Relaxed point defects in ScGa7N8 (Cm)

Each is one defect in a periodic cell, named by the atoms that it adds and removes. Nearby atoms may have rearranged, and its site needn't be the most stable one. Unless it was free, the lattice is the bulk crystal's, which may come from another functional.

Tc in place of one Ga atom (Ga27N32Sc4Tc, charge +4), loosely relaxed in r2SCAN:
64
Lattice="-5.2125 6.4452 5.5856 5.2125 6.4452 -5.5856 -5.2211 6.4452 -5.5887" pbc="T T T"
Ga 0.043 11.161 -8.441
Ga -2.622 9.658 -7.486
N -0.686 9.674 -7.52
N -0.582 12.981 -7.503
Ga -2.763 16.12 -7.453
Ga -2.678 12.878 -7.443
Ga 0.029 6.44 -5.557
N 2.033 6.441 -5.578
N -3.208 9.668 -5.578
Sc 0.01 9.675 -5.597
N 2.096 9.659 -5.584
Ga -5.154 9.763 -5.63
N -3.138 12.891 -5.594
Ga -5.188 16.096 -5.564
N -3.182 16.114 -5.573
Ga -2.55 8.038 -4.765
N -0.646 7.996 -4.602
Ga 2.495 8.062 -4.636
N -5.858 11.196 -4.59
Ga -2.568 11.296 -4.643
N -0.635 11.348 -4.619
Ga -2.582 14.487 -4.625
N -5.85 14.569 -4.601
N -5.852 17.666 -4.629
N -5.826 8.153 -4.487
N -3.242 4.809 -2.782
N 1.98 4.84 -2.784
Ga 0.011 4.851 -2.795
Ga -0.026 8.041 -2.789
N 1.961 8.044 -2.777
Tc -5.217 8.06 -2.783
N -3.39 8.071 -2.786
N -3.23 11.271 -2.787
Ga 0.014 11.3 -2.798
Ga -5.155 11.371 -2.834
Ga -5.2 14.519 -2.788
N -3.243 14.514 -2.789
N -5.85 9.582 -2.03
N -0.669 12.892 -1.953
Ga -2.55 3.195 -1.861
N -0.587 3.216 -1.851
N -0.689 6.453 -1.937
N -0.593 9.667 -1.86
Ga -7.779 12.892 -1.869
Ga -2.606 12.917 -1.883
Ga -2.591 6.334 -1.815
Ga -2.518 9.782 -1.789
N -5.81 12.883 -1.838
N -3.198 6.443 0.018
Sc -0.003 6.461 0.004
Sc -5.229 9.69 0.035
N -3.17 9.665 0.006
N -8.393 12.88 -0.007
Sc -0.014 12.87 -0.045
Ga -5.146 6.459 0.14
Ga -2.579 4.808 0.964
N -5.848 8.015 0.98
Ga -2.567 8.077 0.965
Ga -7.792 11.298 0.95
Ga -2.579 11.265 0.959
N -5.852 11.352 0.988
N -3.226 4.846 2.803
Ga -5.178 8.042 2.799
N -3.226 8.038 2.802

Tc in place of one Ga atom (Ga27N32Sc4Tc, charge +2, atomic moments summing to 1.8 μB), loosely relaxed in r2SCAN:
64
Lattice="-5.2125 6.4452 5.5856 5.2125 6.4452 -5.5856 -5.2211 6.4452 -5.5887" pbc="T T T"
Ga 0.003 11.267 -8.375
Ga -2.601 9.672 -7.528
N -0.672 9.67 -7.512
Ga -2.628 16.119 -7.465
Ga -2.566 12.891 -7.447
N -0.598 12.888 -7.44
N -3.103 6.473 -5.568
N 1.99 6.456 -5.57
N -3.204 9.669 -5.572
Sc 0.009 9.667 -5.592
N 2.072 9.662 -5.582
Sc -5.226 12.894 -5.58
N -3.153 12.894 -5.596
Ga -5.204 16.112 -5.552
N -3.214 16.122 -5.581
N -0.736 7.967 -4.586
N -5.829 8.099 -4.621
Tc -2.651 8.077 -4.625
Ga 2.64 8.063 -4.638
N -5.86 11.213 -4.604
N -0.628 11.334 -4.614
Ga -2.558 11.357 -4.604
Ga -2.584 14.492 -4.633
N -5.861 14.569 -4.599
N -5.866 17.663 -4.603
N -3.247 4.82 -2.778
Ga 0.018 4.85 -2.786
N 1.975 4.848 -2.779
N 1.971 8.048 -2.798
Ga -5.269 8.064 -2.78
N -3.236 8.068 -2.784
Ga -5.2 11.254 -2.796
N -3.239 11.271 -2.781
Ga 0.013 11.303 -2.792
Ga -5.192 14.524 -2.796
N -3.239 14.519 -2.787
Ga 0.019 8.044 -2.732
Ga -2.563 3.213 -1.858
N -0.593 3.224 -1.863
N -0.674 6.445 -1.937
N -5.895 9.667 -1.944
N -0.586 9.675 -1.852
Ga -7.746 12.895 -1.928
N -5.802 12.891 -1.864
Ga -2.628 12.907 -1.873
N -0.686 12.888 -1.941
Ga -2.601 6.393 -1.839
Ga -2.533 9.726 -1.821
Ga -0.049 3.233 0.005
Ga -5.194 6.449 0.02
N -3.207 6.449 0.013
Sc -5.222 9.654 -0.006
N -3.15 9.668 -0.001
Ga -5.191 12.842 -0.006
Sc -0.016 12.861 -0.023
Ga -2.579 8.071 0.948
Ga -2.586 4.821 0.954
N -5.856 7.986 0.981
Ga -7.774 11.235 0.989
N -5.85 11.34 0.984
Ga -2.589 11.273 0.953
N -3.238 4.856 2.812
Ga -5.209 8.038 2.792
N -3.241 8.045 2.805

Tc in place of one Ga atom (Ga27N32Sc4Tc), loosely relaxed in r2SCAN:
64
Lattice="-5.2125 6.4452 5.5856 5.2125 6.4452 -5.5856 -5.2211 6.4452 -5.5887" pbc="T T T"
Ga 0.011 11.268 -8.375
Ga -2.608 9.683 -7.503
N -0.669 9.668 -7.52
Ga -2.64 16.112 -7.468
Ga -2.576 12.895 -7.446
N -0.61 12.88 -7.431
Sc -5.119 6.46 -5.582
N 1.99 6.464 -5.568
Sc -0.045 9.612 -5.565
N 2.051 9.656 -5.588
N -3.267 9.767 -5.622
Sc -5.222 12.901 -5.584
N -3.15 12.906 -5.587
Ga -5.193 16.128 -5.557
N -3.207 16.099 -5.577
N -0.763 7.941 -4.605
N -5.813 8.143 -4.593
Tc -2.835 8.088 -4.644
Ga 2.658 8.066 -4.637
N -5.88 11.235 -4.603
Ga -2.566 11.336 -4.62
N -0.629 11.329 -4.6
Ga -2.573 14.491 -4.63
N -5.856 14.579 -4.604
N -5.845 17.685 -4.608
N -3.236 4.826 -2.788
Ga 0.023 4.842 -2.789
N 1.982 4.856 -2.789
Ga -0.025 8.032 -2.802
N 1.962 8.043 -2.803
Ga -5.233 8.071 -2.752
Ga -5.195 11.254 -2.799
N -3.23 11.269 -2.776
Ga 0.013 11.305 -2.776
Ga -5.188 14.521 -2.796
N -3.232 14.516 -2.786
N -3.27 8.08 -2.688
Ga -2.574 3.221 -1.858
N -0.609 3.222 -1.869
Ga -2.606 6.425 -1.851
N -0.668 6.432 -1.93
N -5.912 9.682 -1.934
Ga -7.731 12.871 -1.916
N -5.778 12.886 -1.887
Ga -2.616 12.9 -1.857
N -0.672 12.892 -1.914
Ga -2.529 9.694 -1.829
N -0.576 9.672 -1.848
N -8.273 12.791 -0.067
Ga -0.027 3.262 0
Ga -5.194 6.429 0.024
N -3.208 6.446 0.021
Sc -5.196 9.644 -0.013
N -3.128 9.682 0.012
Ga -5.231 12.871 0.014
Ga -2.601 4.812 0.949
Ga -2.569 11.293 0.947
N -5.843 7.978 0.987
Ga -2.576 8.074 0.955
Ga -7.751 11.245 0.959
N -5.817 11.301 0.985
N -3.243 4.841 2.793
Ga -5.202 8.034 2.806
N -3.232 8.044 2.808

Tc in place of one Ga atom (Ga27N32Sc4Tc, charge -2), loosely relaxed in r2SCAN:
64
Lattice="-5.2125 6.4452 5.5856 5.2125 6.4452 -5.5856 -5.2211 6.4452 -5.5887" pbc="T T T"
Ga 0.076 11.217 -8.476
N -0.642 9.646 -7.573
Ga -2.588 9.712 -7.488
Ga -2.69 12.92 -7.466
N -0.795 12.515 -7.223
N -3.107 6.457 -5.596
N 2.033 6.47 -5.564
N -3.147 9.731 -5.606
Sc -0.02 9.746 -5.615
N 2.054 9.7 -5.594
N -3.215 12.921 -5.579
Ga -5.172 16.096 -5.616
N -3.18 16.108 -5.607
Ga -5.15 9.694 -5.526
Sc -5.177 6.494 -5.386
N -0.615 8.021 -4.681
Ga -2.567 8.088 -4.661
N -5.876 17.591 -4.669
Ga 2.663 8.11 -4.617
N -5.851 8.22 -4.551
N -5.822 11.26 -4.619
Ga -2.548 11.354 -4.636
Ga -2.584 14.494 -4.625
N -5.82 14.567 -4.618
N -0.598 11.403 -4.534
N -3.208 8.168 -2.857
N -3.176 4.774 -2.832
Ga -0.026 4.842 -2.842
N 1.938 4.851 -2.815
Ga -0.04 8.065 -2.844
N 1.901 8.086 -2.811
Ga -5.166 11.254 -2.807
N -3.2 11.327 -2.784
Ga -5.171 14.495 -2.801
N -3.214 14.517 -2.766
Ga 0.036 11.334 -2.722
Tc -5.34 7.569 -2.503
N -0.736 6.459 -2.027
N -5.876 9.662 -2.045
Ga -2.525 3.225 -1.85
Ga -2.759 6.507 -1.939
Ga -7.792 9.665 -1.92
Ga -2.562 9.695 -1.891
N -0.59 9.676 -1.873
Ga -7.751 12.905 -1.86
N -5.787 12.887 -1.873
N -0.569 3.245 -1.819
Ga -2.558 12.914 -1.846
N -0.611 12.921 -1.809
Sc -0.067 6.46 -0.076
Sc -5.197 9.527 -0.137
N -3.119 6.452 0.045
N -3.132 9.668 -0.019
Ga -5.168 12.886 -0.005
Ga -5.11 6.52 0.103
Ga -7.734 11.283 0.906
N -5.796 11.288 0.891
Ga -2.59 11.266 0.933
Ga -2.54 4.825 0.966
Ga -2.541 8.096 0.958
N -5.868 8.005 1.095
N -3.216 4.87 2.809
N -3.207 8.067 2.81
Ga -5.175 8.059 2.875

Tc in place of one Ga atom (Ga27N32Sc4Tc, charge -1, atomic moments summing to 0.8 μB), loosely relaxed in r2SCAN:
64
Lattice="-5.2125 6.4452 5.5856 5.2125 6.4452 -5.5856 -5.2211 6.4452 -5.5887" pbc="T T T"
Ga 0.049 11.197 -8.447
N -0.658 9.642 -7.549
Ga -2.601 9.677 -7.478
Ga -2.637 12.855 -7.435
N -0.687 12.617 -7.282
N -3.126 6.453 -5.593
N 2.028 6.467 -5.562
Ga -5.164 9.737 -5.564
N -3.162 9.705 -5.587
Sc -0.027 9.717 -5.598
N 2.042 9.706 -5.597
N -3.169 12.902 -5.572
Ga -5.182 16.108 -5.597
N -3.188 16.11 -5.598
Sc -5.2 6.523 -5.405
N -0.615 8.003 -4.638
Ga -2.574 8.058 -4.641
Ga 2.645 8.117 -4.638
N -5.872 8.28 -4.592
N -5.836 11.297 -4.641
Ga -2.555 11.323 -4.618
Ga -2.575 14.496 -4.625
N -5.839 14.576 -4.611
N -5.867 17.619 -4.648
N -0.615 11.373 -4.534
Ga -0.001 4.824 -2.855
N -3.204 4.801 -2.812
N 1.962 4.832 -2.805
Ga 0.02 8.048 -2.825
N 1.988 8.041 -2.783
N -3.23 8.081 -2.807
Ga -5.177 11.299 -2.829
N -3.21 11.295 -2.774
Ga -5.18 14.502 -2.799
N -3.22 14.516 -2.772
Ga 0.025 11.326 -2.722
Tc -5.323 7.75 -2.6
N -5.905 9.724 -2.075
N -0.673 6.442 -2.009
Ga -2.538 3.225 -1.852
Ga -2.627 6.452 -1.904
Ga -7.817 9.687 -1.911
Ga -2.561 9.665 -1.873
N -0.58 9.654 -1.87
Ga -7.762 12.902 -1.857
N -5.795 12.903 -1.864
N -0.579 3.244 -1.848
Ga -2.572 12.905 -1.849
N -0.627 12.916 -1.824
Sc -5.21 9.548 -0.156
Sc -0.016 6.487 -0.06
N -3.164 6.454 0.012
N -3.14 9.67 -0.016
Ga -5.175 12.881 0.002
Ga -5.146 6.479 0.11
Ga -7.752 11.287 0.916
N -5.811 11.286 0.897
Ga -2.584 11.264 0.933
Ga -2.555 4.836 0.955
Ga -2.562 8.089 0.951
N -5.858 8 1.058
N -3.231 4.873 2.8
N -3.219 8.052 2.803
Ga -5.185 8.05 2.853

Tc in place of one Ga atom (Ga27N32Sc4Tc, charge +1, atomic moments summing to 0.9 μB), loosely relaxed in r2SCAN:
64
Lattice="-5.2125 6.4452 5.5856 5.2125 6.4452 -5.5856 -5.2211 6.4452 -5.5887" pbc="T T T"
Ga 0.033 11.21 -8.4
Ga -2.621 9.669 -7.471
N -0.68 9.663 -7.528
Ga -2.68 16.142 -7.456
N -0.591 12.832 -7.403
Ga -2.605 12.87 -7.432
Ga 0.019 6.456 -5.565
N 2.01 6.452 -5.578
Ga -5.166 9.724 -5.593
N -3.191 9.679 -5.58
Sc -0.019 9.681 -5.59
N 2.056 9.684 -5.593
N -3.152 12.897 -5.583
Ga -5.201 16.122 -5.567
N -3.209 16.122 -5.572
Ga 2.586 8.083 -4.652
Ga -2.586 8.044 -4.647
N -0.639 7.999 -4.597
N -5.874 8.182 -4.608
N -5.851 11.236 -4.609
Ga -2.579 11.301 -4.63
N -0.64 11.352 -4.589
Ga -2.584 14.497 -4.633
N -5.854 14.582 -4.604
N -5.854 17.678 -4.616
N -3.231 4.818 -2.787
N 1.974 4.847 -2.786
Ga 0.007 4.855 -2.799
Ga 0.018 8.043 -2.791
N 2.003 8.044 -2.778
N -3.277 8.065 -2.787
Ga -5.18 11.317 -2.808
N -3.23 11.274 -2.78
Ga 0.006 11.305 -2.776
Ga -5.197 14.521 -2.793
N -3.235 14.519 -2.785
Tc -5.319 8.028 -2.748
N -5.925 9.704 -1.974
Ga -2.555 3.222 -1.858
N -0.59 3.231 -1.857
Ga -2.618 6.429 -1.866
N -0.679 6.456 -1.949
N -0.588 9.663 -1.857
Ga -7.78 12.903 -1.865
N -5.811 12.903 -1.852
Ga -2.614 12.901 -1.877
N -0.672 12.906 -1.933
Ga -2.56 9.677 -1.849
Sc -0.001 0.019 -0.009
N -3.192 6.452 0.018
Sc -0.008 6.469 -0.009
Sc -5.212 9.686 -0.004
N -3.148 9.678 0.002
N -8.37 12.894 -0.01
Ga -5.164 6.445 0.086
Ga -7.794 11.301 0.948
Ga -2.576 4.825 0.956
N -5.848 8.013 0.977
Ga -2.574 8.081 0.959
Ga -2.58 11.276 0.951
N -5.85 11.351 0.972
N -3.244 4.864 2.8
Ga -5.193 8.054 2.796
N -3.235 8.052 2.802

Tc in place of one Ga atom (Ga27N32Sc4Tc, charge +3, atomic moments summing to 0.9 μB), loosely relaxed in r2SCAN:
64
Lattice="-5.2125 6.4452 5.5856 5.2125 6.4452 -5.5856 -5.2211 6.4452 -5.5887" pbc="T T T"
Ga 0.035 11.189 -8.429
Ga -2.62 9.658 -7.478
N -0.681 9.675 -7.524
N -0.566 12.936 -7.468
Ga -2.73 16.117 -7.453
Ga -2.652 12.874 -7.441
Ga 0.027 6.443 -5.559
N 2.026 6.443 -5.578
N -3.199 9.667 -5.577
Sc -0.001 9.674 -5.595
N 2.084 9.661 -5.584
Ga -5.155 9.751 -5.618
N -3.138 12.89 -5.592
Ga -5.192 16.103 -5.568
N -3.191 16.112 -5.574
Ga -2.566 8.03 -4.717
N -0.647 7.993 -4.601
Ga 2.528 8.062 -4.637
N -5.856 11.209 -4.596
Ga -2.568 11.293 -4.638
N -0.632 11.351 -4.613
Ga -2.582 14.489 -4.626
N -5.852 14.572 -4.604
N -5.852 17.669 -4.631
N -5.851 8.178 -4.52
N -3.24 4.809 -2.784
Ga 0.012 4.848 -2.796
N 1.981 4.84 -2.784
Ga -0.013 8.039 -2.79
N 1.97 8.039 -2.777
Tc -5.227 8.059 -2.783
N -3.337 8.068 -2.786
N -3.228 11.268 -2.785
Ga 0.012 11.298 -2.792
Ga -5.161 11.352 -2.826
Ga -5.2 14.52 -2.79
N -3.241 14.512 -2.788
N -5.884 9.619 -2.032
Ga -2.553 3.199 -1.859
N -0.588 3.218 -1.851
N -0.687 6.45 -1.94
N -0.595 9.661 -1.86
Ga -7.781 12.89 -1.867
Ga -2.608 12.906 -1.883
N -0.668 12.895 -1.948
Ga -2.598 6.358 -1.828
Ga -2.537 9.734 -1.808
N -5.811 12.887 -1.841
N -3.199 6.444 0.019
Sc -0.001 6.462 0
Sc -5.229 9.69 0.018
N -3.168 9.668 0.008
N -8.391 12.879 -0.01
Sc -0.017 12.884 -0.034
Ga -5.158 6.461 0.112
Ga -7.796 11.295 0.949
Ga -2.581 4.811 0.962
N -5.846 8.02 0.98
Ga -2.571 8.076 0.964
N -5.853 11.349 0.982
Ga -2.581 11.265 0.955
N -3.231 4.843 2.804
Ga -5.181 8.045 2.797
N -3.228 8.039 2.804

Tc in place of one Ga atom (Ga27N32Sc4Tc, charge +4), loosely relaxed in HSE06:
64
Lattice="-5.2125 6.4452 5.5856 5.2125 6.4452 -5.5856 -5.2211 6.4452 -5.5887" pbc="T T T"
Ga -0.003 11.274 -8.38
Ga -2.579 9.663 -7.59
N -0.67 9.677 -7.51
Ga -2.563 12.881 -7.443
N -0.589 12.892 -7.443
N 1.982 6.454 -5.573
Sc -0.002 9.676 -5.596
N 2.055 9.665 -5.582
Sc -5.224 12.888 -5.569
N -3.153 12.884 -5.598
N -3.216 16.13 -5.583
N -3.071 6.567 -5.505
N -3.13 9.551 -5.506
Ga -5.204 16.116 -5.541
N -0.829 7.965 -4.565
N -5.865 8.088 -4.626
Tc -2.609 8.054 -4.617
Ga 2.603 8.062 -4.636
N -5.861 11.208 -4.601
N -0.619 11.336 -4.617
Ga -2.529 11.405 -4.571
Ga -2.583 14.49 -4.636
N -5.857 14.569 -4.601
N -5.863 17.674 -4.609
N -3.193 8.059 -2.913
N -3.251 4.816 -2.778
N 1.975 4.841 -2.776
Ga 0.023 4.852 -2.782
Ga -5.359 8.064 -2.792
N 1.971 8.052 -2.789
Ga -5.202 11.248 -2.8
N -3.243 11.278 -2.784
Ga 0.022 11.313 -2.793
Ga -5.185 14.535 -2.803
N -3.238 14.518 -2.792
Ga 0.05 8.05 -2.649
Ga -7.73 12.908 -2.001
Ga -2.57 3.2 -1.856
N -0.588 3.228 -1.859
N -0.677 6.452 -1.94
Ga -7.835 9.685 -1.874
N -5.884 9.669 -1.939
N -0.587 9.682 -1.855
N -5.811 12.899 -1.861
Ga -2.622 12.922 -1.876
N -0.682 12.888 -1.933
Ga -2.587 6.341 -1.818
Ga -2.513 9.791 -1.8
Ga -0.14 3.219 0.012
Ga -5.192 6.461 0.017
N -3.205 6.453 0.003
Sc -5.221 9.648 -0.001
N -3.15 9.67 -0.012
Ga -5.162 12.782 -0.048
Sc -0.026 12.867 -0.023
Ga -2.571 8.074 0.926
Ga -2.595 4.82 0.954
N -5.858 7.988 0.981
Ga -7.764 11.182 1.023
Ga -2.585 11.273 0.955
N -5.861 11.356 0.984
N -3.235 4.864 2.818
Ga -5.218 8.038 2.789
N -3.247 8.048 2.795

Tc in place of one Ga atom (Ga27N32Sc4Tc, charge +3, atomic moments summing to 0.9 μB), loosely relaxed in HSE06:
64
Lattice="-5.2125 6.4452 5.5856 5.2125 6.4452 -5.5856 -5.2211 6.4452 -5.5887" pbc="T T T"
Ga 0 11.272 -8.378
Ga -2.59 9.668 -7.558
N -0.673 9.675 -7.511
Ga -2.56 12.887 -7.442
N -0.59 12.891 -7.44
N 1.989 6.455 -5.569
Sc 0.006 9.674 -5.597
N 2.066 9.662 -5.577
Sc -5.219 12.889 -5.573
N -3.148 12.886 -5.593
N -3.209 16.127 -5.579
N -3.048 6.527 -5.518
N -3.165 9.609 -5.507
Ga -5.201 16.112 -5.549
N -0.778 7.966 -4.58
N -5.845 8.085 -4.627
Tc -2.613 8.061 -4.631
Ga 2.624 8.061 -4.633
N -5.853 11.206 -4.603
N -0.616 11.334 -4.611
Ga -2.538 11.374 -4.584
Ga -2.581 14.489 -4.631
N -5.855 14.569 -4.599
N -5.858 17.672 -4.609
N -3.228 8.087 -2.871
N -3.247 4.819 -2.773
N 1.977 4.843 -2.773
Ga 0.021 4.851 -2.78
N 1.972 8.049 -2.79
Ga -5.297 8.061 -2.79
Ga -5.196 11.247 -2.796
N -3.235 11.277 -2.777
Ga 0.022 11.305 -2.79
Ga -5.186 14.531 -2.799
N -3.236 14.518 -2.785
Ga 0.032 8.039 -2.699
Ga -7.735 12.905 -1.967
Ga -2.562 3.206 -1.852
N -0.588 3.225 -1.859
N -0.677 6.447 -1.933
Ga -7.832 9.677 -1.875
N -5.884 9.663 -1.941
N -0.58 9.675 -1.855
N -5.806 12.895 -1.861
Ga -2.617 12.913 -1.871
N -0.674 12.887 -1.927
Ga -2.594 6.371 -1.829
Ga -2.52 9.749 -1.817
Ga -0.086 3.217 0.011
Ga -5.193 6.455 0.021
N -3.203 6.453 0.007
Sc -5.219 9.653 -0.004
N -3.147 9.669 -0.009
Ga -5.167 12.815 -0.029
Sc -0.001 12.865 -0.02
Ga -2.572 8.076 0.937
Ga -2.584 4.82 0.955
N -5.853 7.989 0.983
Ga -7.764 11.205 1.014
Ga -2.583 11.271 0.953
N -5.85 11.353 0.985
N -3.23 4.862 2.819
Ga -5.213 8.038 2.792
N -3.242 8.049 2.803

Tc in place of one Ga atom (Ga27N32Sc4Tc, charge +2, atomic moments summing to 1.8 μB), relaxed in HSE06:
64
Lattice="-5.2125 6.4452 5.5856 5.2125 6.4452 -5.5856 -5.2211 6.4452 -5.5887" pbc="T T T"
Ga 0.003 11.267 -8.377
Ga -2.6 9.67 -7.529
N -0.672 9.671 -7.512
Ga -2.626 16.119 -7.464
Ga -2.565 12.889 -7.448
N -0.596 12.889 -7.441
N -3.106 6.492 -5.557
N 1.992 6.454 -5.57
N -3.197 9.648 -5.562
Sc 0.005 9.669 -5.592
N 2.069 9.662 -5.581
Sc -5.224 12.892 -5.581
N -3.152 12.891 -5.595
Ga -5.204 16.112 -5.553
N -3.212 16.124 -5.58
N -0.748 7.974 -4.589
N -5.834 8.1 -4.617
Tc -2.646 8.076 -4.627
Ga 2.633 8.064 -4.635
N -5.859 11.214 -4.604
N -0.628 11.334 -4.613
Ga -2.557 11.354 -4.603
Ga -2.584 14.492 -4.632
N -5.858 14.567 -4.602
N -5.864 17.663 -4.605
N -3.244 4.819 -2.779
Ga 0.016 4.849 -2.786
N 1.975 4.845 -2.778
N 1.969 8.048 -2.795
Ga -5.27 8.065 -2.781
N -3.228 8.066 -2.809
Ga -5.202 11.254 -2.795
N -3.239 11.271 -2.782
Ga 0.014 11.303 -2.792
Ga -5.194 14.525 -2.797
N -3.24 14.517 -2.786
Ga 0.017 8.043 -2.735
Ga -2.563 3.211 -1.858
N -0.592 3.223 -1.86
N -0.673 6.446 -1.937
N -5.891 9.666 -1.941
N -0.587 9.674 -1.854
Ga -7.748 12.898 -1.926
N -5.804 12.891 -1.861
Ga -2.626 12.906 -1.875
N -0.681 12.888 -1.938
Ga -2.601 6.392 -1.841
Ga -2.534 9.726 -1.825
Ga -0.055 3.229 0.01
N -3.206 6.448 0.01
Ga -5.196 6.451 0.021
Sc -5.221 9.657 -0.004
N -3.15 9.667 -0.005
Ga -5.191 12.847 -0.005
Sc -0.02 12.867 -0.018
Ga -2.577 8.071 0.946
Ga -2.586 4.821 0.957
N -5.854 7.989 0.981
Ga -7.776 11.238 0.988
N -5.851 11.343 0.983
Ga -2.588 11.269 0.953
N -3.236 4.857 2.815
Ga -5.209 8.038 2.792
N -3.24 8.046 2.803

Tc in place of one Ga atom (Ga27N32Sc4Tc, charge +1, atomic moments summing to 0.9 μB), relaxed in HSE06:
64
Lattice="-5.2125 6.4452 5.5856 5.2125 6.4452 -5.5856 -5.2211 6.4452 -5.5887" pbc="T T T"
Ga 0.002 11.265 -8.373
Ga -2.617 9.679 -7.502
N -0.681 9.668 -7.516
Ga -2.627 16.115 -7.465
Ga -2.567 12.893 -7.445
N -0.601 12.886 -7.437
N -3.094 6.45 -5.585
N 2.004 6.451 -5.571
N -3.238 9.704 -5.574
Sc -0.008 9.652 -5.588
N 2.067 9.66 -5.582
N -3.155 12.901 -5.59
Ga -5.203 16.111 -5.558
N -3.211 16.116 -5.579
Tc -2.644 8.079 -4.661
N -0.678 7.96 -4.594
N -5.826 8.102 -4.616
Ga 2.641 8.064 -4.633
N -5.867 11.218 -4.603
Ga -2.572 11.341 -4.615
N -0.635 11.331 -4.607
Ga -2.585 14.493 -4.63
N -5.861 14.568 -4.602
N -5.858 17.664 -4.605
N -3.245 4.827 -2.779
Ga 0.01 4.85 -2.788
N 1.972 4.851 -2.78
Ga 0.013 8.03 -2.766
N 1.977 8.046 -2.791
Ga -5.236 8.066 -2.777
N -3.244 8.09 -2.777
Ga -5.201 11.254 -2.795
N -3.237 11.274 -2.777
Ga 0.01 11.296 -2.789
Ga -5.201 14.521 -2.793
N -3.242 14.518 -2.783
Ga -2.568 3.22 -1.858
N -0.602 3.222 -1.863
Ga -2.615 6.428 -1.856
N -0.679 6.441 -1.931
N -5.895 9.668 -1.939
N -0.583 9.667 -1.853
Ga -7.753 12.889 -1.912
N -5.801 12.887 -1.864
Ga -2.623 12.901 -1.872
N -0.677 12.888 -1.932
Ga -2.54 9.7 -1.834
Ga -0.035 3.237 0.008
Ga -5.2 6.442 0.024
N -3.21 6.45 0.013
Sc -0.006 6.448 0.005
Sc -5.216 9.656 -0.007
N -3.146 9.672 0.003
Ga -5.187 12.86 0.005
Sc 0.008 12.871 -0.013
Ga -2.591 4.82 0.953
N -5.854 7.987 0.983
Ga -2.582 8.073 0.953
Ga -7.779 11.25 0.976
N -5.846 11.332 0.981
Ga -2.583 11.271 0.955
N -3.239 4.85 2.807
Ga -5.209 8.038 2.796
N -3.24 8.048 2.809

Tc in place of one Ga atom (Ga27N32Sc4Tc), relaxed in HSE06:
64
Lattice="-5.2125 6.4452 5.5856 5.2125 6.4452 -5.5856 -5.2211 6.4452 -5.5887" pbc="T T T"
Ga 0.01 11.265 -8.375
Ga -2.613 9.684 -7.496
N -0.672 9.667 -7.519
Ga -2.636 16.11 -7.467
Ga -2.573 12.894 -7.447
N -0.609 12.881 -7.432
Ga -0.006 6.435 -5.566
Sc -5.151 6.452 -5.588
N 2.004 6.457 -5.571
Sc -0.038 9.625 -5.569
N 2.056 9.655 -5.587
N -3.263 9.756 -5.619
N -3.152 12.906 -5.587
Ga -5.196 16.121 -5.558
N -3.208 16.1 -5.578
N -0.719 7.95 -4.608
N -5.805 8.134 -4.597
Tc -2.787 8.1 -4.64
Ga 2.655 8.066 -4.636
N -5.877 11.231 -4.603
Ga -2.573 11.33 -4.626
N -0.635 11.332 -4.602
Ga -2.577 14.492 -4.631
N -5.856 14.573 -4.604
N -5.845 17.677 -4.607
N -3.236 4.827 -2.787
Ga 0.016 4.845 -2.791
N 1.979 4.856 -2.789
Ga -0.014 8.03 -2.807
N 1.971 8.042 -2.799
Ga -5.228 8.072 -2.754
Ga -5.198 11.255 -2.797
N -3.231 11.267 -2.779
Ga 0.012 11.3 -2.782
Ga -5.196 14.518 -2.793
N -3.235 14.514 -2.785
N -3.267 8.078 -2.702
Ga -2.574 3.221 -1.86
N -0.609 3.221 -1.869
Ga -2.611 6.43 -1.854
N -0.67 6.437 -1.931
N -5.906 9.679 -1.931
N -0.58 9.666 -1.851
Ga -7.742 12.87 -1.899
N -5.785 12.885 -1.876
Ga -2.615 12.897 -1.863
N -0.67 12.891 -1.921
Ga -2.536 9.687 -1.831
N -8.308 12.812 -0.053
Ga -0.021 3.26 0.001
Ga -5.196 6.434 0.026
N -3.208 6.444 0.021
Sc -0.002 6.454 0.003
Sc -5.199 9.653 -0.009
N -3.131 9.68 0.014
Ga -2.598 4.812 0.951
N -5.845 7.985 0.984
Ga -2.578 8.072 0.958
Ga -7.766 11.256 0.952
N -5.828 11.314 0.982
Ga -2.57 11.287 0.95
N -3.241 4.838 2.795
Ga -5.201 8.035 2.802
N -3.231 8.043 2.811

Tc in place of one Ga atom (Ga27N32Sc4Tc, charge -1, atomic moments summing to 0.8 μB), loosely relaxed in HSE06:
64
Lattice="-5.2125 6.4452 5.5856 5.2125 6.4452 -5.5856 -5.2211 6.4452 -5.5887" pbc="T T T"
Ga 0.006 11.265 -8.381
Ga -2.626 9.685 -7.529
N -0.685 9.669 -7.544
Ga -2.639 16.104 -7.459
Ga 2.601 9.662 -7.432
Ga -2.577 12.888 -7.443
N -0.613 12.878 -7.432
N -3.355 9.911 -5.712
Ga -0.02 6.412 -5.552
N 1.982 6.443 -5.579
Sc -5.102 6.501 -5.562
N 1.992 9.654 -5.584
Sc -5.224 12.877 -5.576
N -3.152 12.926 -5.579
Ga -5.204 16.125 -5.564
N -3.218 16.099 -5.574
Sc -0.142 9.593 -5.55
Tc -2.755 8.306 -4.792
N -0.664 7.896 -4.569
N -5.909 8.131 -4.58
Ga 2.585 8.059 -4.627
N -5.917 11.224 -4.59
Ga -2.579 11.351 -4.609
N -0.642 11.351 -4.587
Ga -2.586 14.504 -4.628
N -5.861 14.567 -4.611
N -5.837 17.696 -4.623
N -3.247 4.814 -2.785
Ga 0.01 4.831 -2.786
N 1.976 4.863 -2.821
Ga -0.02 8.007 -2.789
N 1.956 8.037 -2.769
Ga -5.208 8.067 -2.781
Ga -5.217 11.252 -2.792
N -3.246 11.271 -2.77
Ga 0.002 11.295 -2.767
Ga -5.209 14.51 -2.792
N -3.248 14.505 -2.782
N -3.252 8.047 -2.74
N -0.643 3.21 -1.867
Ga -2.624 6.437 -1.884
N -0.677 6.41 -1.909
Ga -2.555 9.645 -1.872
N -5.904 9.667 -1.93
N -0.594 9.657 -1.851
Ga -7.759 12.872 -1.862
N -5.8 12.881 -1.872
N -0.667 12.889 -1.894
Ga -2.618 12.892 -1.849
Ga -0.086 3.242 0.012
Ga -5.199 6.433 0.024
N -3.219 6.439 0.014
Sc -5.19 9.64 -0.011
N -3.123 9.673 0
N -8.273 12.813 -0.02
Ga -2.584 8.059 0.946
Ga -2.563 11.291 0.926
Ga -2.64 4.804 0.954
N -5.853 7.984 0.99
Ga -7.774 11.267 0.956
N -5.834 11.278 0.99
N -3.253 4.835 2.808
Ga -5.216 8.029 2.808
N -3.245 8.034 2.797
